Relaxed point defects in KPrO2 (R-3m)

Each is one defect in a periodic cell, named by the atoms that it adds and removes. Nearby atoms may have rearranged, and its site needn't be the most stable one. Unless it was free, the lattice is the bulk crystal's, which may come from another functional.

One interstitial O atom (K3O7Pr3), relaxed in r2SCAN with the lattice free:
13
Lattice="5.4372 3.2641 -0.1468 -5.4371 3.2643 -0.147 -0.0002 -2.4728 6.462" pbc="T T T"
K 1.805 2.928 0.046
K -1.773 3.234 -0.047
K 5.383 3.233 -0.047
O -0.071 4.218 1.89
O -1.756 0.954 2.037
O 1.805 0.988 1.992
Pr -3.632 2.187 2.986
Pr -0.03 2.063 3.245
Pr 3.64 2.063 3.245
O -1.811 3.162 4.294
O 1.805 3.601 4.259
O -0.016 -0.103 4.441
O 1.805 2.37 5.036
